Relaxed crystal structures

Th3As4 (I-43d), relaxed in HSE06:
{"group": "I-43d", "cell": {"a": 8.858}, "sites": [["Th", "12a", 0.375, 0, 0.25], ["As", "16c", 0.079, 0.079, 0.079]]}

Th3Sb4 (I-43d), relaxed in HSE06:
{"group": "I-43d", "cell": {"a": 9.407}, "sites": [["Th", "12a", 0.375, 0, 0.25], ["Sb", "16c", 0.0801, 0.0801, 0.0801]]}

La4Ge3 (I-43d), relaxed in HSE06:
{"group": "I-43d", "cell": {"a": 9.401}, "sites": [["La", "16c", 0.0645, 0.0645, 0.0645], ["Ge", "12a", 0.375, 0, 0.25]]}

Lu4C3 (I-43d), relaxed in HSE06:
{"group": "I-43d", "cell": {"a": 7.641}, "sites": [["Lu", "16c", 0.0451, 0.0451, 0.0451], ["C", "12a", 0.375, 0, 0.25]]}

Th3P4 (I-43d), relaxed in HSE06:
{"group": "I-43d", "cell": {"a": 8.622}, "sites": [["Th", "12a", 0.375, 0, 0.25], ["P", "16c", 0.079, 0.079, 0.079]]}

Y4C3 (I-43d), relaxed in HSE06:
{"group": "I-43d", "cell": {"a": 7.866}, "sites": [["Y", "16c", 0.0443, 0.0443, 0.0443], ["C", "12a", 0.375, 0, 0.25]]}

Th3N4 (I-43d), relaxed in HSE06:
{"group": "I-43d", "cell": {"a": 7.604}, "sites": [["Th", "12a", 0.375, 0, 0.25], ["N", "16c", 0.0564, 0.0564, 0.0564]]}

Hf3P4 (I-43d), relaxed in r2SCAN:
{"group": "I-43d", "cell": {"a": 7.828}, "sites": [["Hf", "12a", 0.375, 0, 0.25], ["P", "16c", 0.0777, 0.0777, 0.0777]]}

Hf3N4 (I-43d), relaxed in HSE06:
{"group": "I-43d", "cell": {"a": 6.697}, "sites": [["Hf", "12a", 0.375, 0, 0.25], ["N", "16c", 0.0657, 0.0657, 0.0657]]}
